Relaxed point defects in MgSbF5 (P21/c)

Each is one defect in a periodic cell, named by the atoms that it adds and removes. Nearby atoms may have rearranged, and its site needn't be the most stable one. Unless it was free, the lattice is the bulk crystal's, which may come from another functional.

One F vacancy (F59Mg12Sb12, charge +1), loosely relaxed in r2SCAN:
83
Lattice="-7.0942 0 -6.8084 0 -9.9672 0 -9.6293 0 7.0354" pbc="T T T"
F -6.622 -0.478 -5.448
Mg -8.175 -4.766 -5.319
Mg -8.214 -9.65 -4.612
Sb -5.365 -7.201 -4.539
F -9.63 -5.672 -4.531
F -6.73 -5.709 -4.408
F -7.639 -3.265 -4.063
F -4.184 -8.953 -3.661
F -7.039 -8.359 -3.711
F -9.792 -8.947 -3.576
F -5.577 -1.593 -3.157
F -8.496 -1.014 -3.113
F -11.27 -1.538 -2.902
F -5.06 -6.727 -2.618
F -10.722 -6.779 -2.528
F -11.438 -4.166 -2.28
F -5.92 -4.194 -2.243
F -3.095 -4.336 -2.089
Sb -12.85 -2.754 -2.12
Sb -7.325 -2.77 -2.14
Mg -4.459 -0.274 -2.14
F -8.71 -4.274 -1.983
Mg -10.04 -0.266 -2.019
F -5.984 -9.383 -1.282
Sb -1.735 -7.749 -1.153
Mg -10.249 -5.255 -1.17
Mg -4.603 -5.241 -1.22
F -11.561 -9.392 -1.14
F -3.17 -9.079 -1.124
Sb -7.331 -7.765 -1.07
F -8.781 -9.15 -0.982
Sb -12.934 -7.814 -0.996
F -14.367 -9.241 -0.881
F -9.596 -1.75 -0.662
F -4.035 -1.699 -0.721
F -15.36 -1.776 -0.546
F -3.323 -6.5 -0.395
F -14.592 -6.587 -0.285
F -8.991 -6.503 -0.33
F -11.791 -6.024 -0.082
F -6.111 -6.033 -0.119
F -0.317 -5.456 -0.15
F -4.907 -3.95 0.331
F -10.628 -3.916 0.333
F -7.714 -3.475 0.483
F -2.065 -3.394 0.518
F -13.454 -3.454 0.742
F -1.428 -8.129 0.785
F -12.685 -8.303 0.937
F -7.074 -8.269 0.855
F -2.346 -0.726 1.073
Sb -3.763 -2.169 1.217
F -7.954 -0.831 1.172
Sb -9.377 -2.244 1.272
Mg -6.495 -4.735 1.381
Sb -15.076 -2.149 1.418
F -13.601 -0.882 1.387
F -10.779 -0.688 1.424
F -5.162 -0.626 1.375
Mg -12.118 -4.727 1.456
Mg -6.701 -9.75 2.238
F -8.032 -5.69 2.205
Mg -12.236 -9.721 2.34
Sb -9.421 -7.243 2.305
F -13.552 -5.721 2.338
Sb -3.93 -7.254 2.361
F -10.783 -5.778 2.466
F -5.324 -5.824 2.516
F -6.069 -3.24 2.775
F -11.641 -3.263 2.854
F -5.495 -8.481 3.149
F -11.061 -8.405 3.219
F -8.249 -8.974 3.283
F -6.986 -1.058 3.797
F -9.769 -1.515 3.927
F -12.502 -1.016 3.886
F -9.135 -6.782 4.248
F -9.818 -4.11 4.6
Sb -11.332 -2.765 4.761
Mg -8.553 -0.273 4.832
F -7.101 -4.373 4.86
Mg -8.61 -5.364 5.481
F -10.09 -9.37 5.702

One F vacancy (F59Mg12Sb12, charge -1), loosely relaxed in r2SCAN:
83
Lattice="-7.0942 0 -6.8084 0 -9.9672 0 -9.6293 0 7.0354" pbc="T T T"
Mg -8.015 -4.744 -5.512
F -6.694 -0.674 -5.523
Mg -8.204 -9.706 -4.689
F -9.535 -5.613 -4.646
Sb -5.341 -7.199 -4.532
F -6.773 -5.8 -4.429
F -7.595 -3.276 -4.108
F -6.963 -8.469 -3.832
F -4.195 -8.989 -3.656
F -9.749 -8.922 -3.631
F -8.496 -1.032 -3.151
F -5.634 -1.63 -3.025
F -11.234 -1.457 -2.789
F -4.932 -6.704 -2.659
F -10.622 -6.715 -2.562
F -5.917 -4.203 -2.279
F -11.435 -4.135 -2.218
Sb -7.306 -2.768 -2.193
F -3.178 -4.323 -2.062
Sb -12.848 -2.714 -2.084
Mg -4.501 -0.283 -2.105
F -8.709 -4.301 -1.988
Mg -9.929 -0.157 -1.953
F -6.123 -9.632 -1.281
Sb -7.694 -8.173 -1.154
Sb -1.805 -7.723 -1.184
Mg -10.208 -5.251 -1.157
Mg -4.703 -5.293 -1.19
F -11.461 -9.224 -1.104
F -3.265 -9.113 -1.076
Sb -12.942 -7.727 -1.006
F -14.336 -9.187 -0.868
F -4.02 -1.709 -0.69
F -15.194 -1.736 -0.554
F -9.572 -1.69 -0.588
F -3.352 -6.484 -0.368
F -14.589 -6.531 -0.258
F -0.602 -6.018 -0.252
F -9.21 -6.573 -0.172
F -11.858 -5.948 -0.137
F -6.053 -5.926 0.013
F -4.917 -3.83 0.347
F -16.101 -3.972 0.438
F -10.541 -3.934 0.366
F -2.121 -3.445 0.44
F -13.276 -3.408 0.581
F -7.716 -3.427 0.556
F -1.536 -8.222 0.738
F -7.18 -8.35 0.869
F -12.681 -8.207 0.925
F -2.342 -0.775 1.031
Sb -3.752 -2.21 1.238
F -7.93 -0.85 1.248
Sb -9.35 -2.25 1.324
F -13.517 -0.801 1.267
Mg -12.089 -4.714 1.436
Mg -6.474 -4.709 1.41
Sb -14.931 -2.235 1.374
F -5.156 -0.665 1.411
F -10.754 -0.677 1.475
Mg -6.673 -9.701 2.246
F -8.016 -5.602 2.247
Mg -12.25 -9.708 2.32
Sb -9.346 -7.191 2.34
Sb -3.856 -7.165 2.316
F -13.619 -5.582 2.252
F -10.799 -5.792 2.431
F -5.232 -5.726 2.568
F -6.029 -3.201 2.799
F -11.688 -3.272 2.864
F -5.456 -8.413 3.103
F -11.047 -8.424 3.15
F -8.203 -8.956 3.359
F -6.957 -1.021 3.813
F -12.549 -1.034 3.869
F -9.748 -1.548 4.024
F -9.122 -6.693 4.299
F -9.992 -4.197 4.653
Sb -11.414 -2.78 4.79
F -7.188 -4.289 4.86
Mg -8.53 -0.256 4.872
F -10.043 -9.314 5.716
Mg -8.691 -5.241 5.681

One Mg vacancy (F60Mg11Sb12, charge -2), relaxed in r2SCAN:
83
Lattice="-7.0942 0 -6.8084 0 -9.9672 0 -9.6293 0 7.0354" pbc="T T T"
F -6.482 -0.66 -5.657
Mg -8.018 -4.72 -5.499
F -9.443 -5.729 -4.61
Sb -5.409 -7.249 -4.527
F -6.71 -5.725 -4.471
F -7.56 -3.257 -4.118
F -4.162 -8.974 -3.662
F -6.871 -8.208 -3.54
F -9.89 -8.876 -3.369
F -5.715 -1.488 -3.031
F -8.759 -1.374 -2.975
F -11.394 -1.491 -2.85
F -4.981 -6.686 -2.64
F -10.659 -6.655 -2.539
F -5.912 -4.17 -2.334
F -11.491 -4.149 -2.157
Sb -7.355 -2.702 -2.197
F -3.147 -4.33 -2.111
Sb -12.948 -2.761 -2.076
Mg -4.492 -0.266 -2.117
F -8.733 -4.282 -2.012
Mg -10.074 -0.292 -2.019
F -5.987 -9.35 -1.213
Sb -1.853 -7.688 -1.15
Mg -10.211 -5.237 -1.157
Mg -4.686 -5.203 -1.241
F -11.539 -9.331 -1.077
F -3.273 -9.119 -1.088
Sb -7.366 -7.799 -1.1
F -8.741 -9.261 -0.954
Sb -12.921 -7.747 -0.998
F -14.345 -9.171 -0.9
F -4.112 -1.733 -0.739
F -15.116 -1.779 -0.623
F -9.678 -1.776 -0.538
F -3.462 -6.461 -0.379
F -14.571 -6.528 -0.277
F -9.043 -6.546 -0.307
F -0.612 -5.952 -0.269
F -6.219 -5.995 -0.179
F -11.746 -6.032 -0.069
F -4.967 -3.956 0.295
F -10.469 -4.014 0.438
F -16.132 -3.91 0.424
F -2.159 -3.48 0.442
F -13.197 -3.512 0.482
F -7.728 -3.467 0.584
F -1.617 -8.088 0.708
F -7.098 -8.264 0.865
F -12.679 -8.235 0.931
F -2.376 -0.776 0.957
Sb -3.711 -2.113 1.222
F -13.399 -0.847 1.215
F -7.916 -0.843 1.195
Mg -6.432 -4.747 1.396
Sb -9.327 -2.269 1.355
Sb -14.919 -2.182 1.367
F -5.154 -0.584 1.387
Mg -12.086 -4.748 1.46
F -10.684 -0.645 1.538
F -7.982 -5.642 2.232
Mg -12.233 -9.71 2.31
Mg -6.681 -9.707 2.256
F -13.577 -5.653 2.276
Sb -3.728 -7.327 2.367
Sb -9.383 -7.202 2.388
F -5.188 -5.84 2.412
F -10.799 -5.778 2.527
F -6.086 -3.274 2.8
F -11.664 -3.248 2.865
F -11.029 -8.407 3.133
F -5.494 -8.45 3.158
F -8.25 -8.938 3.323
F -7.042 -1.025 3.769
F -12.554 -1.033 3.862
F -9.774 -1.529 4.048
F -9.113 -6.695 4.308
F -9.969 -4.165 4.648
F -7.22 -4.362 4.831
Sb -11.408 -2.764 4.801
Mg -8.557 -0.248 4.899
F -10.06 -9.251 5.669
Mg -8.706 -5.229 5.724

One Mg vacancy (F60Mg11Sb12, charge -1, atomic moments summing to 0.9 μB), loosely relaxed in r2SCAN:
83
Lattice="-7.0942 0 -6.8084 0 -9.9672 0 -9.6293 0 7.0354" pbc="T T T"
F -6.382 -0.517 -5.603
Mg -8.032 -4.699 -5.496
F -9.389 -5.794 -4.585
Sb -5.408 -7.225 -4.519
F -6.606 -5.633 -4.525
F -7.565 -3.237 -4.112
F -4.174 -8.95 -3.655
F -9.913 -8.88 -3.37
F -7.092 -7.938 -3.185
F -8.785 -1.378 -2.97
F -5.75 -1.421 -3.001
F -11.446 -1.469 -2.835
F -4.974 -6.666 -2.642
F -10.705 -6.649 -2.558
F -5.9 -4.156 -2.337
F -3.123 -4.356 -2.161
F -11.506 -4.133 -2.162
Sb -7.365 -2.691 -2.19
Sb -12.978 -2.772 -2.057
Mg -4.439 -0.283 -2.119
F -8.731 -4.281 -2.02
Mg -10.096 -0.293 -2.029
Mg -4.643 -5.181 -1.27
F -5.89 -9.218 -1.198
Mg -10.217 -5.235 -1.207
F -8.612 -9.249 -1.063
F -3.236 -9.147 -1.081
Sb -7.29 -7.793 -1.066
Sb -1.839 -7.69 -1.138
F -11.485 -9.256 -1.04
Sb -12.933 -7.749 -0.994
F -14.315 -9.202 -0.948
F -4.143 -1.752 -0.74
F -15.164 -1.755 -0.612
F -8.918 -6.629 -0.525
F -9.689 -1.744 -0.543
F -3.48 -6.472 -0.379
F -6.255 -6.104 -0.287
F -0.629 -5.936 -0.254
F -14.62 -6.555 -0.188
F -11.652 -6.097 -0.051
F -5.022 -4.035 0.28
F -10.444 -4.044 0.417
F -16.172 -3.869 0.423
F -13.233 -3.587 0.52
F -2.226 -3.504 0.462
F -7.733 -3.471 0.577
F -1.595 -8.1 0.72
F -7.106 -8.271 0.861
F -12.755 -8.244 0.945
F -2.37 -0.82 0.967
Sb -3.739 -2.114 1.221
F -13.349 -0.884 1.175
F -7.91 -0.837 1.178
Sb -9.33 -2.257 1.35
Mg -6.459 -4.729 1.428
Sb -14.936 -2.118 1.367
F -5.151 -0.548 1.374
Mg -12.058 -4.776 1.451
F -10.66 -0.616 1.545
F -13.535 -5.854 2.243
F -7.989 -5.682 2.183
Mg -12.235 -9.715 2.296
Mg -6.68 -9.738 2.291
Sb -3.73 -7.344 2.357
Sb -9.42 -7.225 2.414
F -5.196 -5.855 2.358
F -10.812 -5.776 2.576
F -11.652 -3.254 2.847
F -6.11 -3.276 2.818
F -11.048 -8.399 3.143
F -5.523 -8.455 3.186
F -8.283 -8.944 3.295
F -12.557 -1.034 3.838
F -7.079 -1.049 3.77
F -9.788 -1.54 4.038
F -9.102 -6.712 4.311
F -9.952 -4.166 4.646
Sb -11.384 -2.775 4.777
F -7.212 -4.398 4.853
Mg -8.574 -0.251 4.889
F -10.05 -9.24 5.66
Mg -8.711 -5.222 5.764

One Sb vacancy (F60Mg12Sb11, charge -3), loosely relaxed in r2SCAN:
83
Lattice="-7.0942 0 -6.8084 0 -9.9672 0 -9.6293 0 7.0354" pbc="T T T"
Mg -8.009 -4.62 -5.572
F -6.808 -0.496 -5.516
Sb -5.602 -2.094 -5.306
F -9.553 -5.63 -4.73
F -7.516 -2.929 -4.716
Sb -5.382 -7.126 -4.569
Mg -8.259 -9.685 -4.488
F -6.753 -5.656 -4.467
F -7.036 -8.294 -3.752
F -9.765 -8.811 -3.488
F -4.114 -8.717 -3.549
F -5.646 -1.17 -3.376
F -8.562 -0.94 -3.069
F -11.323 -1.491 -2.803
F -5.131 -6.464 -2.677
F -10.799 -6.678 -2.603
F -4.242 -3.532 -2.398
F -11.365 -4.106 -2.1
Mg -4.527 -0.226 -2.112
F -8.45 -5.384 -1.97
F -2.522 -5.068 -1.989
Sb -12.94 -2.852 -1.962
Mg -9.986 -0.338 -1.96
F -5.931 -9.16 -1.262
Mg -4.492 -5.132 -1.273
Mg -10.137 -5.366 -1.168
F -11.495 -9.28 -1.14
Sb -1.837 -7.732 -1.132
F -3.197 -9.214 -1.014
Sb -12.979 -7.819 -1.033
Sb -7.458 -7.614 -1.048
F -14.304 -9.309 -0.887
F -8.763 -9.172 -0.944
F -4.128 -1.61 -0.592
F -9.701 -1.779 -0.55
F -15.403 -1.702 -0.421
F -14.647 -6.623 -0.27
F -3.588 -6.609 -0.302
F -6.225 -5.85 -0.251
F -11.773 -6.089 -0.18
F -0.65 -6.083 -0.222
F -9.197 -6.784 -0.063
F -12.934 -3.551 0.22
F -4.948 -3.903 0.301
F -2.296 -3.499 0.31
F -10.309 -4.169 0.428
F -16.066 -4.102 0.36
F -7.701 -3.267 0.663
F -1.594 -8.223 0.809
F -12.693 -8.233 0.91
F -7.073 -8.178 0.893
F -2.467 -0.71 1.195
Mg -12.03 -4.807 1.315
Sb -3.823 -2.194 1.288
F -8.123 -0.683 1.273
Mg -6.522 -4.655 1.355
Sb -9.41 -2.216 1.361
F -10.884 -0.673 1.45
F -5.293 -0.726 1.472
F -13.745 -0.647 1.453
F -13.576 -5.626 2.197
F -8.029 -5.636 2.185
Mg -6.755 -9.722 2.315
Sb -3.835 -7.215 2.289
F -5.281 -5.807 2.343
Mg -12.321 -9.714 2.38
Sb -9.379 -7.269 2.412
F -10.844 -5.898 2.438
F -11.814 -3.425 2.759
F -6.009 -3.337 2.835
F -5.477 -8.473 3.101
F -11.033 -8.464 3.186
F -8.197 -8.916 3.459
F -7.129 -1.1 3.76
F -12.614 -0.976 3.901
F -9.904 -1.453 4.005
F -9.176 -6.679 4.326
F -9.861 -4.099 4.548
Sb -11.677 -3.081 4.721
F -7.101 -4.512 4.833
Mg -8.614 -0.381 4.944
Mg -8.724 -5.253 5.672
F -9.972 -9.171 5.785

One Sb vacancy (F60Mg12Sb11, charge -2, atomic moments summing to 0.9 μB), loosely relaxed in r2SCAN:
83
Lattice="-7.0942 0 -6.8084 0 -9.9672 0 -9.6293 0 7.0354" pbc="T T T"
Mg -8.03 -4.591 -5.613
F -6.763 -0.37 -5.414
Sb -5.646 -2.038 -5.277
F -7.608 -2.849 -4.806
F -9.553 -5.612 -4.706
Sb -5.435 -7.071 -4.518
Mg -8.285 -9.656 -4.443
F -6.734 -5.535 -4.444
F -9.874 -8.881 -3.523
F -4.13 -8.661 -3.547
F -7.184 -8.164 -3.524
F -5.632 -1.139 -3.318
F -8.528 -0.92 -3.022
F -11.305 -1.542 -2.862
F -10.829 -6.708 -2.62
F -5.17 -6.399 -2.627
F -4.156 -3.486 -2.444
F -8.363 -5.917 -2.107
F -11.319 -4.155 -2.122
Mg -4.494 -0.18 -2.114
F -2.448 -5.056 -2.047
Sb -12.901 -2.9 -1.96
Mg -10.027 -0.338 -2.009
F -5.921 -8.959 -1.282
Mg -4.346 -5.067 -1.326
Mg -10.144 -5.467 -1.204
F -11.522 -9.307 -1.146
F -8.748 -9.063 -1.071
Sb -1.82 -7.738 -1.1
F -3.238 -9.169 -0.955
Sb -13.012 -7.84 -1.015
Sb -7.453 -7.57 -1.044
F -14.346 -9.312 -0.852
F -9.717 -1.739 -0.578
F -4.166 -1.589 -0.621
F -15.505 -1.662 -0.35
F -3.593 -6.556 -0.303
F -6.396 -5.98 -0.251
F -14.639 -6.624 -0.21
F -11.716 -6.173 -0.16
F -0.64 -6.08 -0.201
F -9.085 -6.779 -0.056
F -5.038 -4.003 0.214
F -12.908 -3.617 0.209
F -2.362 -3.538 0.244
F -10.253 -4.243 0.348
F -16.048 -4.096 0.366
F -7.713 -3.272 0.638
F -7.119 -8.209 0.845
F -1.571 -8.229 0.849
F -12.725 -8.247 0.925
Sb -3.849 -2.188 1.248
F -2.465 -0.749 1.214
Mg -11.988 -4.844 1.312
Sb -9.431 -2.196 1.332
F -8.111 -0.695 1.272
Mg -6.555 -4.64 1.386
F -13.714 -0.684 1.465
F -5.286 -0.699 1.466
F -10.843 -0.609 1.456
F -13.559 -5.699 2.22
F -8.031 -5.643 2.222
Sb -3.851 -7.216 2.258
F -5.292 -5.81 2.303
Mg -6.754 -9.755 2.353
Mg -12.319 -9.684 2.377
Sb -9.384 -7.279 2.471
F -10.82 -5.883 2.477
F -11.761 -3.418 2.723
F -6.012 -3.34 2.838
F -5.513 -8.43 3.053
F -11.039 -8.428 3.22
F -8.212 -8.938 3.47
F -7.103 -1.101 3.811
F -9.864 -1.473 3.946
F -12.572 -0.902 3.922
F -9.159 -6.709 4.372
F -9.79 -4.09 4.534
Sb -11.595 -3.055 4.684
F -7.051 -4.553 4.838
Mg -8.626 -0.396 4.959
Mg -8.694 -5.249 5.69
F -10.021 -9.227 5.791

One interstitial F atom (F61Mg12Sb12, charge +1), loosely relaxed in r2SCAN:
85
Lattice="-7.0942 0 -6.8084 0 -9.9672 0 -9.6293 0 7.0354" pbc="T T T"
F -6.855 -0.881 -5.597
Mg -8.069 -4.697 -5.5
Mg -8.189 -9.734 -4.682
Sb -5.281 -7.167 -4.609
F -6.738 -5.794 -4.581
F -9.564 -5.596 -4.611
F -7.641 -3.263 -4.065
F -6.765 -8.61 -4.02
F -9.698 -8.907 -3.55
F -4.072 -8.866 -3.581
F -8.515 -1.02 -3.092
F -11.302 -1.478 -2.943
F -5.766 -1.377 -2.932
F -5.094 -6.655 -2.672
F -7.847 -6.971 -2.526
F -10.682 -6.676 -2.528
F -5.859 -4.096 -2.352
F -11.479 -4.131 -2.24
Sb -7.324 -2.73 -2.168
F -3.05 -4.339 -2.109
Mg -10.072 -0.247 -2.079
Mg -4.432 -0.218 -2.142
Sb -12.902 -2.716 -2.021
F -8.676 -4.324 -1.905
Mg -4.595 -5.198 -1.35
F -6.052 -8.853 -1.349
F -11.478 -9.237 -1.159
Mg -10.249 -5.183 -1.19
Sb -1.849 -7.716 -1.127
F -3.284 -9.151 -0.972
F -8.683 -9.108 -1.004
Sb -12.925 -7.71 -0.985
Sb -7.46 -7.676 -0.861
F -14.329 -9.14 -0.837
F -4.151 -1.731 -0.736
F -9.617 -1.65 -0.629
F -15.145 -1.746 -0.533
F -3.506 -6.502 -0.367
F -6.345 -6.184 -0.414
F -8.947 -6.587 -0.269
F -0.69 -5.957 -0.273
F -14.567 -6.466 -0.218
F -11.695 -5.996 -0.064
F -5.094 -4.124 0.258
F -10.491 -3.936 0.386
F -16.16 -3.899 0.455
F -2.222 -3.397 0.488
F -13.243 -3.398 0.578
F -7.709 -3.349 0.588
F -1.578 -8.195 0.794
F -12.611 -8.202 0.934
F -7.101 -8.185 0.942
Sb -3.873 -2.197 1.196
F -2.497 -0.77 1.165
F -7.985 -0.688 1.236
Sb -9.381 -2.15 1.31
F -13.624 -0.722 1.342
F -5.252 -0.603 1.332
Sb -14.938 -2.254 1.402
F -10.784 -0.603 1.429
Mg -12.047 -4.684 1.478
Mg -6.543 -4.596 1.539
F -8.039 -5.618 2.209
Mg -12.262 -9.687 2.325
F -13.585 -5.512 2.311
Mg -6.671 -9.748 2.383
Sb -3.804 -7.191 2.352
F -5.301 -5.821 2.392
Sb -9.442 -7.22 2.497
F -10.849 -5.798 2.576
F -6.103 -3.183 2.844
F -11.608 -3.202 2.859
F -5.44 -8.443 3.144
F -10.998 -8.447 3.234
F -8.212 -8.901 3.404
F -12.552 -1.021 3.867
F -7.025 -1.026 3.871
F -9.765 -1.456 4.026
F -9.134 -6.683 4.376
F -9.898 -4.109 4.634
Sb -11.34 -2.725 4.786
F -7.172 -4.282 4.903
Mg -8.548 -0.224 4.962
Mg -8.709 -5.194 5.747
F -10.05 -9.262 5.799

One interstitial F atom (F61Mg12Sb12, charge -1), loosely relaxed in r2SCAN:
85
Lattice="-7.0942 0 -6.8084 0 -9.9672 0 -9.6293 0 7.0354" pbc="T T T"
Mg -8.041 -4.728 -5.467
F -6.701 -0.635 -5.503
Mg -8.213 -9.71 -4.659
F -9.552 -5.643 -4.627
Sb -5.352 -7.23 -4.536
F -6.75 -5.787 -4.433
F -7.622 -3.297 -4.08
F -7.01 -8.436 -3.754
F -9.793 -8.923 -3.626
F -4.172 -8.928 -3.596
F -8.537 -1.006 -3.18
F -5.625 -1.549 -2.961
F -11.31 -1.53 -2.839
F -10.688 -6.731 -2.573
F -5.077 -6.72 -2.613
F -5.925 -4.223 -2.228
F -3.139 -4.349 -2.096
F -11.441 -4.154 -2.135
Sb -7.351 -2.813 -2.109
Mg -4.461 -0.278 -2.074
Mg -10.057 -0.226 -2.085
F -8.712 -4.374 -2.014
Sb -12.894 -2.763 -2.032
F -5.961 -9.333 -1.214
F -11.528 -9.226 -1.19
Mg -4.631 -5.249 -1.205
F -8.772 -9.127 -1.055
Sb -7.332 -7.738 -1.074
Sb -1.776 -7.746 -1.149
Mg -10.21 -5.313 -1.149
F -3.208 -9.152 -1.028
Sb -12.995 -7.745 -1.006
F -14.381 -9.199 -0.838
F -9.316 -1.648 -0.84
F -4.058 -1.754 -0.685
F -15.19 -1.743 -0.507
F -3.404 -6.523 -0.379
F -8.995 -6.598 -0.319
F -14.619 -6.551 -0.157
F -0.622 -6.004 -0.207
F -11.814 -6.093 -0.099
F -6.138 -6.039 -0.094
F -11.467 -2.006 0.09
F -7.608 -3.493 0.332
F -4.887 -3.985 0.357
F -10.388 -4.252 0.475
F -16.16 -3.94 0.473
F -2.163 -3.456 0.462
F -13.433 -3.604 0.69
F -7.122 -8.255 0.848
F -1.509 -8.235 0.78
F -12.708 -8.254 0.918
Sb -9.693 -2.057 1.093
F -2.378 -0.794 1.065
Sb -3.783 -2.23 1.246
F -8.005 -0.805 1.209
Mg -6.534 -4.677 1.396
Sb -14.965 -2.234 1.432
F -13.544 -0.809 1.389
F -5.186 -0.674 1.388
Mg -12.063 -4.766 1.468
F -10.563 -0.239 1.572
Mg -6.731 -9.758 2.228
F -8.035 -5.642 2.236
Sb -3.889 -7.203 2.305
Mg -12.257 -9.65 2.352
Sb -9.415 -7.199 2.44
F -13.539 -5.741 2.358
F -5.286 -5.774 2.488
F -10.848 -5.806 2.607
F -6.055 -3.255 2.814
F -11.666 -3.251 2.866
F -5.486 -8.447 3.068
F -11.098 -8.34 3.28
F -8.238 -8.918 3.356
F -6.972 -0.978 3.823
F -12.493 -0.983 3.895
F -9.745 -1.579 4.023
F -9.104 -6.709 4.362
F -9.949 -4.188 4.679
Sb -11.365 -2.768 4.793
F -7.154 -4.434 4.91
Mg -8.526 -0.287 4.875
F -10.042 -9.343 5.72
Mg -8.693 -5.234 5.767

One interstitial F atom (F61Mg12Sb12, charge +2, atomic moments summing to 0.9 μB), loosely relaxed in r2SCAN:
85
Lattice="-7.0942 0 -6.8084 0 -9.9672 0 -9.6293 0 7.0354" pbc="T T T"
F -6.847 -0.873 -5.589
Mg -8.1 -4.693 -5.494
Mg -8.213 -9.729 -4.75
Sb -5.192 -7.111 -4.641
F -6.622 -5.795 -4.641
F -9.534 -5.676 -4.59
F -6.67 -8.463 -4.381
F -7.636 -3.288 -4.087
F -4.15 -8.78 -3.719
F -9.671 -8.888 -3.557
F -8.535 -1.012 -3.144
F -5.8 -1.342 -2.957
F -11.382 -1.442 -2.839
F -5.057 -6.629 -2.726
F -7.757 -7.06 -2.563
F -10.713 -6.685 -2.516
F -11.47 -4.117 -2.25
F -5.868 -4.095 -2.345
F -3.059 -4.353 -2.153
Sb -7.349 -2.735 -2.188
Mg -10.064 -0.238 -2.081
Mg -4.466 -0.222 -2.142
F -8.67 -4.344 -1.952
Sb -12.95 -2.775 -2.001
F -6.043 -8.858 -1.398
Mg -4.59 -5.165 -1.324
Mg -10.24 -5.178 -1.206
F -11.42 -9.09 -1.112
Sb -1.862 -7.696 -1.14
F -8.664 -9.116 -0.994
F -3.308 -9.122 -1.049
Sb -12.901 -7.727 -1.002
F -14.226 -9.218 -0.909
Sb -7.44 -7.686 -0.848
F -4.205 -1.719 -0.728
F -9.592 -1.631 -0.639
F -15.161 -1.768 -0.524
F -3.526 -6.5 -0.369
F -6.324 -6.184 -0.426
F -8.92 -6.586 -0.294
F -0.756 -5.938 -0.253
F -11.652 -6.022 -0.048
F -14.822 -6.614 0.191
F -5.089 -4.097 0.276
F -10.467 -3.92 0.359
F -16.183 -3.9 0.486
F -2.286 -3.422 0.502
F -13.256 -3.457 0.629
F -7.708 -3.356 0.555
F -1.669 -8.196 0.781
F -7.057 -8.185 0.949
F -12.701 -8.184 0.956
F -2.49 -0.783 1.097
Sb -3.897 -2.174 1.198
F -7.932 -0.69 1.221
Sb -9.343 -2.127 1.299
F -13.596 -0.744 1.314
Sb -14.938 -2.252 1.413
F -10.744 -0.572 1.405
F -5.206 -0.524 1.383
Mg -11.958 -4.662 1.467
Mg -6.552 -4.606 1.522
F -8.037 -5.622 2.215
Mg -12.237 -9.699 2.296
F -13.487 -5.627 2.294
Mg -6.664 -9.756 2.436
Sb -3.826 -7.202 2.357
F -5.296 -5.81 2.388
Sb -9.423 -7.21 2.524
F -10.804 -5.76 2.61
F -11.603 -3.178 2.853
F -6.177 -3.232 2.879
F -11.035 -8.416 3.223
F -5.484 -8.44 3.302
F -8.233 -8.917 3.413
F -7.064 -1.071 3.872
F -12.589 -0.942 3.852
F -9.803 -1.451 4.042
F -9.099 -6.687 4.419
F -9.896 -4.086 4.682
Sb -11.354 -2.724 4.783
F -7.128 -4.469 5.025
Mg -8.562 -0.239 4.97
F -10.026 -9.217 5.821
Mg -8.752 -5.222 5.818

One interstitial Mg atom (F60Mg13Sb12, charge +2), loosely relaxed in r2SCAN:
85
Lattice="-7.0942 0 -6.8084 0 -9.9672 0 -9.6293 0 7.0354" pbc="T T T"
Mg -7.987 -4.807 -5.505
F -6.668 -0.461 -5.482
Mg -8.272 -9.67 -4.64
F -9.539 -5.654 -4.607
Sb -5.36 -7.326 -4.503
F -6.802 -5.919 -4.425
F -7.538 -3.304 -4.145
F -6.924 -8.452 -3.778
F -4.168 -8.946 -3.602
F -9.717 -8.916 -3.495
F -8.504 -1.058 -3.153
F -5.629 -1.522 -3.133
F -11.297 -1.523 -2.885
F -4.972 -6.685 -2.669
F -10.687 -6.67 -2.503
F -5.877 -4.206 -2.315
F -11.424 -4.052 -2.224
Sb -7.303 -2.817 -2.203
Sb -12.863 -2.643 -2.158
F -3.098 -4.273 -2.084
Mg -4.517 -0.28 -2.065
F -8.684 -4.321 -2.038
Mg -9.951 -0.309 -2.011
F -6.051 -9.339 -1.267
F -11.564 -9.53 -1.174
Mg -4.604 -5.212 -1.217
Sb -12.798 -7.96 -1.075
Sb -1.899 -7.796 -1.141
Mg -10.239 -5.162 -1.141
F -14.263 -9.263 -0.968
Sb -7.392 -7.722 -1.048
F -3.294 -9.216 -0.943
F -8.825 -9.131 -0.904
F -4.084 -1.781 -0.711
F -9.552 -1.771 -0.646
F -15.309 -1.684 -0.522
F -14.741 -6.637 -0.335
F -9.061 -6.496 -0.316
F -3.478 -6.546 -0.316
F -0.775 -5.995 -0.322
F -6.215 -5.99 -0.192
F -12.038 -5.648 -0.07
Mg -13.922 -4.986 0.184
F -4.927 -3.984 0.342
F -15.804 -4.319 0.449
F -10.352 -3.973 0.488
F -2.071 -3.476 0.475
F -7.659 -3.429 0.484
F -13.108 -3.329 0.703
F -1.585 -8.202 0.808
F -12.537 -8.296 0.901
F -7.056 -8.187 0.868
F -7.829 -0.759 1.089
F -2.316 -0.839 1.065
Sb -3.75 -2.248 1.208
Sb -9.229 -2.173 1.302
F -13.592 -0.709 1.347
Mg -6.53 -4.764 1.375
F -10.721 -0.679 1.405
F -5.082 -0.625 1.424
Sb -15.049 -2.021 1.451
Mg -11.806 -4.556 1.695
F -13.581 -5.465 2.049
Mg -6.62 -9.689 2.22
F -8.032 -5.712 2.245
Sb -9.406 -7.32 2.324
Mg -12.183 -9.75 2.351
Sb -3.823 -7.155 2.362
F -5.252 -5.768 2.466
F -10.818 -5.889 2.589
F -6.154 -3.288 2.82
F -11.589 -3.104 2.931
F -10.972 -8.512 3.198
F -8.229 -8.977 3.257
F -5.513 -8.456 3.304
F -6.971 -1.028 3.752
F -12.543 -0.998 3.932
F -9.799 -1.458 4.006
F -9.18 -6.867 4.263
F -9.947 -4.079 4.609
Mg -8.581 -0.222 4.841
Sb -11.363 -2.655 4.869
F -7.179 -4.496 5.13
Mg -8.955 -5.413 5.497
F -10.034 -9.283 5.795
